Relaxed structures: amorphous SiO2/HfO2 with an oxide layer of 75% Nb and 25% P

Each slab has the added oxide between SiO2 below and HfO2 above. Learned potentials melted, quenched and relaxed it. DFT then relaxed only its middle, for up to 12 steps.

A slab (Hf24Nb6O116P2Si24), relaxed in r2SCAN:
172
Lattice="10.5 0 0 0 10.5 0 0 0 30" pbc="T T F"
O 3.696 0.195 5.306
O 1.957 2.213 5.343
O 0.95 10.071 5.393
O 6.264 9.827 5.506
O 7.103 7.134 5.679
O 8.821 9.131 5.689
Si 2.177 0.62 5.766
O 6.562 4.452 5.774
O 9.173 5.46 5.769
O 1.336 4.87 5.86
O 0.394 7.495 6.021
O 3.919 3.954 6.118
Si 7.304 8.705 6.134
Si 5.102 0.3 6.162
Si 2.313 3.588 6.21
Si 7.601 5.665 6.216
Si 10.387 9.056 6.177
O 5.554 1.892 6.282
Si 0.138 5.901 6.37
Si 5.445 3.518 6.576
O 2.238 0.575 7.374
O 4.855 10.169 7.646
O 6.982 8.707 7.747
O 10.259 9.547 7.719
O 2.057 3.175 7.757
O 7.612 5.646 7.838
O 0.058 5.784 7.985
O 5.776 3.847 8.166
Si 1.889 1.726 8.442
Si 5.565 8.991 8.512
O 4.657 7.613 8.552
O 0.335 1.472 8.838
Si 6.919 4.729 8.97
Si 10.296 10.442 9.048
Si 0.356 6.153 9.488
O 3.001 1.31 9.593
O 1.807 6.913 9.562
O 8.035 4.021 9.852
O 5.795 5.473 9.93
O 1.025 9.671 9.855
O 5.306 9.924 9.882
Si 5.182 6.955 10.032
O 10.089 7.481 10.132
O 9.06 10.478 10.087
O 10.475 4.895 10.433
Si 1.071 8.166 10.396
Si 4.106 0.421 10.452
O 6.574 7.739 10.473
Si 8.989 4.622 11.038
O 4.12 7.278 11.192
O 4.81 1.586 11.317
O 8.357 6.032 11.529
O 3.387 9.903 11.491
Si 7.578 7.437 11.717
Si 8.949 10.275 11.715
O 1.7 8.048 11.871
O 8.359 8.803 11.989
O 9.068 3.476 12.148
Si 3.286 8.392 12.06
O 8.081 0.986 12.326
O 10.372 10.273 12.496
O 6.494 2.993 12.635
Si 5.033 2.337 12.7
Si 8.011 2.503 12.91
O 6.771 7.216 13.131
O 3.936 3.407 13.159
O 3.668 8.294 13.61
O 5.01 5.683 13.825
O 5.02 1.14 13.887
Si 0.343 10.372 14.042
O 1.138 1.288 14.184
P 6.411 6.162 14.207
O 7.374 5.001 14.252
O 2.296 6.044 14.439
O 8.334 2.592 14.48
O 1.3 9.177 14.531
Nb 3.531 4.645 14.648
O 9.614 0.029 15.094
Nb 2.554 7.817 15.152
O 2.388 3.285 15.272
O 9.683 5.166 15.308
P 4.708 1.105 15.393
Si 1.875 1.798 15.508
O 3.207 0.786 15.634
O 6.393 6.854 15.559
Nb 8.262 3.965 15.858
O 5.488 10.441 15.998
O 5.046 2.411 16.064
O 4.221 4.938 16.337
O 3.939 7.772 16.29
O 1.24 7.445 16.659
O 6.631 4.368 16.82
Nb 10.299 6.108 16.848
O 1.052 1.852 16.891
O 8.63 2.322 16.938
Nb 9.59 0.371 16.987
O 1.326 4.877 17.233
O 9.045 7.455 17.174
Hf 5.416 6.441 17.29
O 0.453 9.757 17.488
O 8.07 9.96 17.499
O 9.071 4.648 17.61
O 6.133 8.284 17.822
Nb 5.852 10.084 17.904
Hf 5.329 3.302 18.03
Hf 1.723 3.396 18.336
O 6.366 1.452 18.384
O 7.078 6.325 18.618
O 3.516 2.405 18.691
O 9.785 1.247 18.814
O 3.07 7.47 18.797
Hf 1.229 8.26 18.784
O 4.275 10.258 18.792
Hf 8.764 3.114 18.944
O 4.745 5.107 18.873
O 0.04 6.542 18.907
Hf 8.155 8.118 18.92
O 0.123 3.533 19.445
O 6.74 3.499 19.581
O 6.911 9.762 19.746
O 9.846 9.062 19.758
O 1.806 9.921 19.936
O 2.152 4.635 19.996
Hf 3.241 0.889 20.212
Hf 3.401 6.2 20.233
Hf 10.493 0.33 20.407
Hf 6.802 1.091 20.406
Hf 6.92 5.542 20.403
O 8.762 4.626 20.485
Hf 0.189 5.353 20.465
O 1.55 1.771 20.81
O 8.255 7.149 20.767
O 4.985 1.687 20.915
O 8.629 1.733 20.865
O 5.208 6.789 20.906
O 1.544 7.052 20.883
O 3.323 0.582 22.501
O 6.828 0.582 22.502
O 10.326 0.582 22.503
O 3.331 5.833 22.502
O 6.832 5.832 22.498
O 10.328 5.831 22.5
O 3.332 3.11 22.702
O 6.833 3.111 22.699
O 10.331 3.11 22.7
O 3.331 8.361 22.696
O 6.829 8.36 22.693
O 10.331 8.36 22.696
Hf 1.58 1.998 22.987
Hf 5.083 2 22.986
Hf 8.581 1.997 22.988
Hf 1.581 7.249 22.983
Hf 5.08 7.248 22.981
Hf 8.58 7.248 22.981
Hf 3.332 4.584 24.088
Hf 6.833 4.587 24.086
Hf 10.331 4.584 24.088
Hf 3.329 9.835 24.086
Hf 6.829 9.832 24.085
Hf 10.329 9.834 24.086
O 1.578 0.629 24.46
O 5.077 0.631 24.458
O 8.579 0.631 24.462
O 1.58 3.438 24.515
O 5.084 3.44 24.512
O 8.582 3.441 24.512
O 1.581 5.879 24.456
O 5.083 5.88 24.455
O 8.58 5.883 24.459
O 1.579 8.689 24.508
O 5.08 8.688 24.509
O 8.578 8.69 24.505

A slab (Hf24Nb6O116P2Si24), relaxed in r2SCAN:
172
Lattice="10.5 0 0 0 10.5 0 0 0 30" pbc="T T F"
O 8.274 3.358 5.246
O 6.327 1.685 5.327
O 5.627 4.313 5.561
O 10.084 5.055 5.655
O 4.597 10.316 5.687
O 1.891 0.118 5.786
Si 6.782 3.162 5.818
O 0.167 2.249 5.961
Si 9.652 3.538 6.102
O 1.067 7.062 6.108
O 9.02 7.674 6.128
O 9.786 10.264 6.087
O 7.184 9.766 6.19
Si 5.993 0.391 6.255
O 3.271 8.268 6.327
O 3.303 5.57 6.403
Si 3.222 9.884 6.408
Si 0.534 0.724 6.49
Si 10.114 6.482 6.466
Si 8.67 9.215 6.618
Si 4.653 4.762 6.827
Si 2.508 6.942 6.82
O 6.888 3.154 7.446
O 4.352 3.371 7.664
O 9.363 3.619 7.685
O 5.704 0.952 7.779
O 5.41 5.811 7.793
O 3.261 10.345 7.96
O 0.81 0.624 8.119
O 9.987 6.098 8.058
O 8.748 9.251 8.24
Si 5.638 2.513 8.252
O 2.224 7.022 8.412
Si 9.175 4.836 8.724
O 6.569 7.898 8.737
Si 2.168 0.381 9.009
O 7.698 5.417 8.988
Si 6.348 6.304 8.993
O 2.644 1.876 9.406
Si 7.72 8.838 9.444
O 1.84 4.547 9.524
Si 1.851 6.191 9.748
O 5.762 2.892 9.78
O 9.592 4.334 10.173
O 2.243 9.813 10.195
Si 2.243 3.143 10.31
O 0.564 7.01 10.292
O 7.08 10.08 10.298
O 8.588 7.931 10.479
O 5.893 6.185 10.601
O 2.944 6.293 10.924
O 0.878 2.654 11.082
Si 10.059 7.946 11.136
O 4.685 9.697 11.183
Si 5.141 2.925 11.275
O 3.553 3.309 11.255
Si 10.182 3.676 11.492
O 10.487 9.449 11.49
Si 6.072 10.448 11.538
Si 3.125 9.744 11.572
O 5.603 1.48 11.806
O 5.828 4.069 12.159
O 0.525 4.868 12.233
Si 5.87 5.692 12.179
Si 3.077 6.813 12.437
O 2.858 8.391 12.41
O 2.503 0.396 12.494
O 9.093 3.158 12.524
O 9.988 7.113 12.559
O 4.521 6.298 12.907
Hf 0.604 0.03 13.026
O 6.725 10.008 12.952
O 7.079 6.016 13.243
P 0.317 6.01 13.254
O 9.174 0.595 13.513
O 1.824 6.375 13.467
O 0.769 2.047 13.846
Nb 9.524 2.239 14.247
O 0.625 8.878 14.156
Si 6.45 0.038 14.469
O 10.04 5.618 14.464
O 6.511 1.682 14.659
O 4.991 10.075 14.903
Nb 7.767 5.355 14.977
O 8.542 3.633 15.283
O 7.584 9.976 15.535
O 6.106 4.44 15.564
P 0.94 8.78 15.654
O 1.998 9.879 15.853
O 9.957 1.313 16.046
O 1.318 7.405 16.155
Nb 6.124 2.69 16.271
O 7.866 6.487 16.308
O 10.173 9.174 16.406
Hf 3.861 10.002 16.519
O 4.572 1.764 16.733
Nb 8.852 0.053 16.826
O 4.149 8.202 16.938
O 7.561 1.668 17.036
Hf 1.168 6.619 18.128
O 3.005 5.768 18.221
O 3.212 0.236 18.327
O 0.807 4.547 18.305
O 5.945 3.286 18.37
O 8.764 9.279 18.421
O 9.473 1.035 18.549
O 6.029 6.11 18.496
O 9.644 6.622 18.598
O 6.083 8.605 18.619
O 2.589 2.787 18.692
Hf 0.521 2.548 18.785
O 9.172 3.494 18.848
Hf 4.331 7.312 18.753
Hf 7.707 7.292 18.79
O 2.264 8.199 18.835
O 5.987 0.832 18.853
Nb 4.284 1.87 19.03
Hf 7.683 2.093 19.12
O 0.818 0.661 19.934
Hf 2.58 4.657 19.952
Hf 9.762 5.07 20.041
Hf 2.428 9.799 20.047
Hf 5.987 4.765 20.055
Nb 9.575 10.048 20.076
O 7.822 5.817 20.215
Hf 6.052 9.84 20.166
O 1.084 6.031 20.251
O 4.325 3.299 20.449
O 4.254 5.837 20.365
O 7.916 0.56 20.487
O 4.117 0.704 20.507
O 4.263 8.633 20.467
O 0.458 8.806 20.549
O 7.36 3.267 20.642
O 0.711 3.392 20.569
O 7.771 8.517 20.553
O 2.457 4.51 22.21
O 5.958 4.515 22.211
O 9.45 4.515 22.212
O 2.457 9.759 22.205
O 5.958 9.763 22.207
O 9.448 9.764 22.206
O 2.46 1.984 22.401
O 5.962 1.986 22.406
O 9.46 1.988 22.404
O 2.459 7.233 22.403
O 5.96 7.236 22.407
O 9.458 7.236 22.404
Hf 0.71 3.099 22.692
Hf 4.21 3.1 22.692
Hf 7.71 3.104 22.695
Hf 0.71 8.348 22.688
Hf 4.211 8.348 22.689
Hf 7.709 8.353 22.692
Hf 2.46 0.512 23.788
Hf 5.961 0.513 23.792
Hf 9.459 0.514 23.791
Hf 2.46 5.763 23.793
Hf 5.961 5.764 23.796
Hf 9.458 5.765 23.796
O 0.711 1.659 24.217
O 4.209 1.659 24.218
O 7.711 1.661 24.219
O 0.708 4.469 24.163
O 4.21 4.468 24.166
O 7.707 4.471 24.174
O 0.71 6.911 24.218
O 4.209 6.911 24.22
O 7.711 6.912 24.221
O 0.707 9.718 24.158
O 4.209 9.718 24.16
O 7.708 9.72 24.168

A slab (Hf24Nb6O116P2Si24), relaxed in r2SCAN:
172
Lattice="10.5 0 0 0 10.5 0 0 0 30" pbc="T T F"
O 10.432 10.447 5.074
O 2.629 0.649 5.174
O 0.204 5.222 5.172
O 7.85 9.579 5.197
O 2.8 4.302 5.291
O 0.784 2.546 5.352
O 5.471 4.987 5.403
O 8.093 5.905 5.362
O 9.876 7.841 5.525
O 6.049 7.687 5.556
O 5.212 10.276 5.57
Si 1.084 0.961 5.655
Si 1.238 4.073 5.753
Si 9.383 9.387 5.767
O 4.524 2.376 5.887
Si 6.55 6.152 5.87
Si 9.622 6.257 5.872
Si 4.026 0.804 6.043
Si 4.257 4.004 5.986
Si 6.425 9.243 5.954
O 1.032 0.646 7.243
O 1.184 4.244 7.365
O 9.28 9.691 7.372
O 4.113 4.438 7.544
O 6.723 6.075 7.464
O 9.85 6.064 7.491
O 3.598 0.367 7.576
O 6.734 9.429 7.557
Si 8.024 10.09 8.32
Si 2.177 0.593 8.365
O 7.815 1.216 8.411
Si 0.467 5.274 8.385
O 5.628 2.714 8.69
Si 6.332 6.458 8.934
Si 4.731 4.018 8.981
O 1.496 6.316 9.128
O 2.17 1.953 9.184
O 5.247 7.644 9.162
O 2.053 9.877 9.414
Si 6.788 1.922 9.499
O 10.405 4.343 9.612
O 5.68 5.144 9.608
O 7.679 6.79 9.745
O 7.827 9.554 9.835
O 3.649 3.749 10.153
O 10.191 9.312 10.182
O 5.962 0.766 10.266
Si 2.771 2.464 10.588
O 7.505 2.907 10.584
Si 1.937 6.574 10.692
Si 4.721 7.747 10.702
Si 1.195 9.463 10.713
O 3.545 6.648 10.867
O 4.294 9.281 11.023
Si 8.847 9.354 11.062
Si 0.398 4.102 11.161
Si 4.869 0.272 11.316
O 1.537 8.011 11.277
O 3.658 1.351 11.356
O 1.491 2.926 11.442
Si 7.481 6.842 11.359
O 1.162 5.471 11.589
O 5.958 7.337 11.687
O 7.766 5.354 11.848
O 1.204 0.002 11.947
Si 7.998 3.754 11.892
O 8.498 7.989 11.885
O 9.618 3.603 12.007
O 8.996 0.046 12.155
O 5.633 0.191 12.752
O 7.254 3.281 13.257
Nb 10.462 0.329 13.416
O 10.13 9.421 14.396
O 9.568 1.666 14.518
O 6.878 6.05 14.483
Nb 5.707 10.107 14.532
O 1.708 0.532 14.566
O 1.137 4.91 14.753
O 3.853 9.755 14.874
Hf 7.062 4.171 14.989
O 6.716 8.606 15.046
O 8.982 4.662 15.34
Si 7.458 7.2 15.438
O 9.05 7.394 15.427
O 6.326 0.921 15.453
P 2.447 10.056 15.475
O 1.721 8.728 15.642
O 5.117 4.252 15.785
Nb 0.151 4.913 16.128
Nb 9.235 1.817 16.356
Hf 10.269 8.556 16.396
O 2.79 3.516 16.628
O 7.711 2.917 16.65
P 3.964 4.494 16.74
O 2.661 0.161 16.848
O 0.101 2.976 16.781
O 3.491 5.961 16.811
O 9.102 10.37 16.759
O 0.646 6.691 16.961
O 7.149 6.751 16.972
O 4.39 4.123 18.213
Hf 2.297 6.889 18.25
O 9.073 8.26 18.257
O 1.093 8.831 18.297
O 9.091 5.095 18.372
O 3.56 8.59 18.378
O 6.574 1.379 18.541
O 9.051 1.602 18.46
O 1.299 1.377 18.647
O 3.778 1.385 18.631
O 1.493 4.887 18.579
Hf 2.55 3.063 18.749
O 6.671 5.013 18.709
O 6.588 8.561 18.687
Hf 7.817 10.241 18.677
Hf 7.735 3.241 18.823
Nb 7.743 6.666 18.796
Nb 2.639 10.282 18.842
O 3.989 6.503 19.664
Hf 10.434 4.997 19.939
Hf 5.014 8.291 19.901
Hf 10.37 8.456 19.92
Hf 10.372 1.519 20.025
Hf 5.215 1.497 20.083
Hf 5.136 4.841 20.079
O 9.244 10.192 20.11
O 9.233 3.289 20.235
O 1.254 6.863 20.197
O 4.012 10.125 20.247
O 9.166 6.753 20.262
O 3.841 3.23 20.407
O 6.432 3.153 20.367
O 1.208 3.178 20.452
O 6.551 6.741 20.458
O 1.323 10.144 20.455
O 6.591 10.378 20.502
O 5.302 8.445 21.95
O 0.086 1.368 22.132
O 0.139 5.061 22.058
O 5.303 5.185 22.093
O 0.083 8.418 22.116
O 5.423 1.513 22.244
O 2.688 5.016 22.246
O 2.611 8.478 22.187
O 2.628 1.36 22.332
Hf 1.788 3.224 22.474
O 7.883 4.717 22.536
Hf 1.581 6.679 22.492
Hf 6.615 10.173 22.48
Hf 1.499 10.175 22.556
Hf 6.824 6.543 22.663
O 7.859 8.569 22.707
O 7.934 1.085 23.132
Hf 6.735 3.022 23.622
Hf 4.098 8.451 23.601
Hf 9.462 4.902 23.72
Hf 4.218 5.152 23.755
Hf 9.52 8.244 23.758
Hf 4.15 1.265 23.853
Hf 9.695 1.565 23.853
O 3.374 3.229 23.924
O 0.459 3.228 23.999
O 5.446 6.981 24.037
O 5.393 9.988 24.049
O 0.268 6.654 24.061
O 2.955 6.769 24.09
O 8.328 6.594 24.18
O 2.844 10.111 24.163
O 10.366 10.139 24.205
O 5.906 4.508 24.541
O 8.546 3.174 24.561
O 5.676 1.955 24.861

A slab (Hf24Nb6O116P2Si24), relaxed in r2SCAN:
172
Lattice="10.5 0 0 0 10.5 0 0 0 30" pbc="T T F"
O 8.019 7.15 5.234
O 6.321 9.27 5.339
O 5.318 6.712 5.485
O 4.869 4.063 5.626
O 8.17 0.663 5.689
Si 6.573 7.713 5.812
O 5.598 1.404 5.861
O 0.346 6.641 5.881
O 3.066 2.214 6.039
Si 6.651 0.181 6.126
O 2.818 5.676 6.132
Si 4.449 5.534 6.226
O 0.367 1.914 6.277
Si 9.285 6.987 6.272
Si 4.62 2.615 6.359
O 8.524 3.012 6.458
Si 9.27 1.555 6.554
O 1.88 10.378 6.604
Si 1.857 1.486 6.836
Si 1.638 6.504 6.883
O 9.398 8.479 6.925
O 8.886 5.684 7.154
O 2.342 7.92 7.202
O 6.735 7.722 7.431
Si 8.494 4.187 7.571
O 6.513 10.289 7.724
O 4.791 5.529 7.821
Si 1.972 9.331 7.837
O 9.37 0.597 7.877
O 4.869 2.918 7.96
Si 9.541 9.507 8.181
O 7.057 4.287 8.271
O 1.124 5.967 8.349
O 2.27 1.735 8.424
Si 6.81 8.898 8.541
O 9.59 3.572 8.599
Si 5.484 4.293 8.616
O 0.569 9.319 8.674
O 3.149 9.835 8.829
O 8.326 9.105 9.144
Si 2.931 0.775 9.577
O 5.731 8.946 9.723
Si 0.963 5.766 9.913
Si 10.321 3.711 10.034
O 1.408 4.2 10.097
O 4.422 0.889 10.226
O 5.237 4.132 10.23
O 9.885 5.344 10.414
O 7.805 7.128 10.613
O 1.814 0.773 10.748
O 1.55 7.041 10.685
Si 5.164 10.021 10.796
O 10.139 2.419 10.914
O 7.045 2.413 11.182
Si 5.993 3.596 11.604
O 4.096 9.168 11.647
O 0.324 9.255 11.743
Nb 0.184 0.74 11.753
O 6.307 10.488 11.813
Nb 8.228 6.137 11.937
O 8.819 0.491 11.952
Si 1.069 7.874 12.009
O 6.823 4.907 12.083
Si 7.366 1.141 12.169
O 0.038 6.752 12.677
O 5.2 3.042 12.944
O 9.463 4.57 12.924
O 2.257 8.092 13.057
Si 3.499 9.175 13.128
O 0.705 1.333 13.409
O 2.985 0.167 13.464
O 8.101 7.213 13.485
O 1.365 4.785 13.58
P 10.473 5.438 13.608
O 7.213 1.635 13.694
O 4.45 8.462 14.237
Si 5.837 2.277 14.328
Si 2.062 1.156 14.384
O 2.651 2.702 14.533
Si 2.434 4.293 14.758
O 3.578 5.408 14.793
O 5.004 1.043 14.977
O 10.079 5.941 14.97
Nb 8.697 7.473 15.348
O 6.146 3.328 15.543
O 8.339 9.325 15.497
Nb 3.6 7.309 15.563
O 1.603 0.424 15.701
O 1.808 7.536 15.789
O 1.577 4.504 16.136
O 7.404 6.623 16.212
O 3.39 9.223 16.591
Hf 4.903 10.489 16.736
O 9.946 7.759 16.834
Hf 1.29 9.251 16.925
O 6.858 1.039 17.041
O 4.641 6.904 16.977
O 6.299 9.035 17.203
Nb 8.039 10.09 17.306
O 10.013 10.389 17.318
O 4.271 1.876 17.529
O 0.476 2.755 17.502
Hf 6.009 3.042 17.508
P 1.262 4.06 17.563
Hf 6.414 6.942 18.048
O 5.492 4.904 18.32
O 0.455 5.154 18.32
O 2.51 3.952 18.432
O 1.264 8.066 18.612
O 1.693 0.109 18.675
O 8.176 8.509 18.687
O 7.48 3.196 18.8
O 8.202 5.922 18.822
Hf 9.939 7.046 18.798
O 4.5 10.337 18.829
O 8.475 0.597 19.035
Hf 10.438 1.347 18.986
Nb 3.385 1.455 19.327
O 5.62 7.453 19.755
O 1.745 2.208 20.033
O 4.601 2.738 19.972
O 9.937 3.035 20.074
Hf 8.353 4.357 20.136
Hf 4.817 4.703 20.23
Hf 1.461 9.176 20.333
Hf 1.226 4.189 20.372
Hf 4.792 9.116 20.437
Hf 8.479 9.613 20.407
O 10.052 8.194 20.459
O 3.068 8.174 20.674
O 10.272 0.2 20.779
O 2.984 5.226 20.826
O 10.154 5.484 20.753
O 3.217 0.247 20.868
O 6.617 5.134 20.921
O 6.59 10.176 20.868
O 1.359 4.162 22.505
O 4.854 4.164 22.508
O 8.363 4.166 22.507
O 1.354 9.413 22.5
O 4.864 9.415 22.501
O 8.358 9.416 22.5
O 1.363 1.442 22.688
O 4.857 1.442 22.694
O 8.36 1.442 22.694
O 1.36 6.688 22.698
O 4.859 6.69 22.696
O 8.357 6.691 22.696
Hf 3.109 0.324 22.979
Hf 6.608 0.325 22.982
Hf 10.11 0.323 22.98
Hf 3.108 5.571 22.99
Hf 6.607 5.574 22.987
Hf 10.108 5.572 22.99
Hf 1.361 2.906 24.086
Hf 4.858 2.907 24.089
Hf 8.362 2.907 24.087
Hf 1.359 8.157 24.085
Hf 4.86 8.159 24.084
Hf 8.358 8.162 24.085
O 3.106 9.448 24.447
O 3.108 1.754 24.514
O 6.608 1.76 24.51
O 10.112 1.757 24.507
O 3.104 4.198 24.464
O 6.609 4.2 24.458
O 10.113 4.2 24.465
O 3.111 7.008 24.516
O 6.607 7.011 24.514
O 10.107 7.01 24.513
O 6.611 9.454 24.456
O 10.108 9.452 24.455

A slab (Hf24Nb6O116P2Si24), relaxed in r2SCAN:
172
Lattice="10.5 0 0 0 10.5 0 0 0 30" pbc="T T F"
O 5.676 0.878 5.111
O 5.989 3.707 5.243
O 4.788 8.552 5.327
O 7.83 5.786 5.518
O 5.156 6.067 5.873
Si 5.198 10.013 5.93
Si 5.959 2.256 5.993
Si 6.423 5.077 6.019
O -0.001 6.681 5.966
O 2.629 6.923 6.005
Si 4.192 7.309 6.233
O 2.158 2.069 6.387
O 1.403 4.589 6.382
Si 8.938 6.659 6.373
O 8.448 8.192 6.366
O 8.978 0.225 6.601
O 7.445 2.252 6.616
O 3.774 10.405 6.599
Si 1.363 6.176 6.705
O 10.113 2.678 6.909
O 6.44 9.789 6.951
O 4.737 2.256 7.093
Si 1.163 3.161 7.069
Si 3.377 1.341 7.183
Si 8.837 1.728 7.213
Si 8.029 9.513 7.159
O 6.666 4.734 7.613
O 4.245 7.67 7.83
O 8.926 6.031 7.884
O 1.363 6.406 8.333
O 6.693 7.176 8.454
O 1.645 3.34 8.624
Si 7.486 5.762 8.567
O 2.813 1.052 8.68
O 0.16 0.062 8.803
O 8.643 1.626 8.821
O 8.263 9.516 8.769
Si 5.213 7.354 9.071
Si 1.664 0.061 9.426
Si 9.155 0.233 9.434
O 1.808 8.909 9.617
Si 1.328 7.298 9.764
O 4.78 6.03 9.88
O 7.967 5.442 10.07
Si 1.283 2.742 10.166
O 5.383 8.509 10.194
O 10.312 7.035 10.432
O 10.206 2.96 10.473
O 1.531 1.15 10.627
O 2.502 6.798 10.835
O 9.037 0.592 11
Si 8.876 6.424 11.043
O 2.107 3.577 11.244
Si 3.965 6.238 11.264
O 7.762 7.614 11.365
Si 6.284 8.242 11.527
Si 9.382 2.106 11.608
O 8.157 3.071 12.093
O 3.978 4.909 12.087
O 6.409 9.663 12.207
O 5.184 7.118 12.294
O 9.108 5.543 12.378
Si 2.849 3.864 12.637
O 10.361 1.848 12.856
Si 8.118 4.403 13.05
O 6.626 5.067 13.121
O 5.825 1.262 13.306
O 3.631 2.65 13.348
P 6.725 0.053 13.482
O 8.197 0.294 13.568
O 1.94 4.62 13.751
Si 5.699 6.189 13.841
O 2.878 8.833 14.37
Nb 10.171 0.915 14.518
O 4.376 5.69 14.528
O 8.551 4.021 14.557
O 6.172 9.733 14.635
O 6.543 7.196 14.742
O 0.199 9.663 14.748
Nb 4.708 2.081 14.861
O 1.336 1.365 15.127
O 6.463 2.655 15.436
O 3.891 0.64 15.535
Nb 2.782 4.89 15.489
Nb 2.115 9.929 15.462
O 8.994 1.711 15.742
Si 8.017 3.021 15.757
O 3.864 3.455 15.957
Nb 6.575 8.584 16.191
O 2.79 6.36 16.637
O 1.369 4.4 16.716
O 6.877 0.095 16.915
O 8.104 8.085 17.045
O 1.857 9.175 17.12
O 8.194 3.608 17.224
O 5.224 8.185 17.28
O 5.298 1.839 17.962
Nb 1.649 5.715 18.121
P 6.35 0.77 18.167
O 0.32 7.03 18.179
Hf 8.726 7.595 18.937
O 2.998 7.126 19.05
O 0.206 4.415 19.125
Hf 1.46 8.82 19.089
O 5.892 10.072 19.064
O 7.382 1.41 19.17
Hf 8.433 3.525 19.175
O 2.961 4.562 19.208
O 8.604 5.603 19.18
O 1.149 0.415 19.314
Hf 4.786 8.196 19.424
O 3.332 9.599 19.442
O 3.014 2.038 19.526
O 6.484 4.196 19.535
O 6.771 7.509 19.47
O 9.925 9.087 19.487
Hf 4.692 3.135 19.679
Hf 1.192 2.742 19.909
O 9.72 2.088 19.976
O 1.244 6.722 20.672
Hf 10.229 0.212 20.841
Hf 6.905 5.858 20.793
O 4.882 6.682 20.832
Hf 2.969 0.467 20.874
O 5.019 1.588 20.931
Hf 10.133 5.572 20.925
Hf 3.076 5.746 20.925
Hf 6.502 0.221 20.965
O 8.655 6.984 21.124
O 4.538 4.202 21.348
O 8.425 4.253 21.307
O 5.037 9.382 21.333
O 1.422 9.463 21.337
O 8.329 9.991 21.325
O 1.377 4.237 21.385
O 1.334 1.575 21.523
O 3.124 0.175 23.001
O 6.624 0.179 23.002
O 10.116 0.18 23.002
O 3.125 5.425 23
O 6.622 5.428 23
O 10.116 5.429 23.001
O 3.128 2.899 23.192
O 6.629 2.902 23.198
O 10.128 2.903 23.198
O 3.129 8.15 23.193
O 6.629 8.152 23.198
O 10.127 8.154 23.198
Hf 1.378 4.016 23.484
Hf 4.878 4.017 23.485
Hf 8.377 4.019 23.487
Hf 1.379 9.266 23.485
Hf 4.88 9.266 23.486
Hf 8.377 9.269 23.489
Hf 3.128 1.43 24.584
Hf 6.628 1.431 24.587
Hf 10.127 1.433 24.587
Hf 3.129 6.679 24.583
Hf 6.629 6.679 24.586
Hf 10.127 6.682 24.586
O 1.375 0.137 24.954
O 4.879 0.136 24.957
O 8.373 0.14 24.962
O 1.381 2.578 25.011
O 4.876 2.578 25.011
O 8.379 2.581 25.013
O 1.375 5.387 24.952
O 4.878 5.385 24.956
O 8.373 5.389 24.959
O 1.381 7.827 25.01
O 4.878 7.827 25.012
O 8.38 7.83 25.014
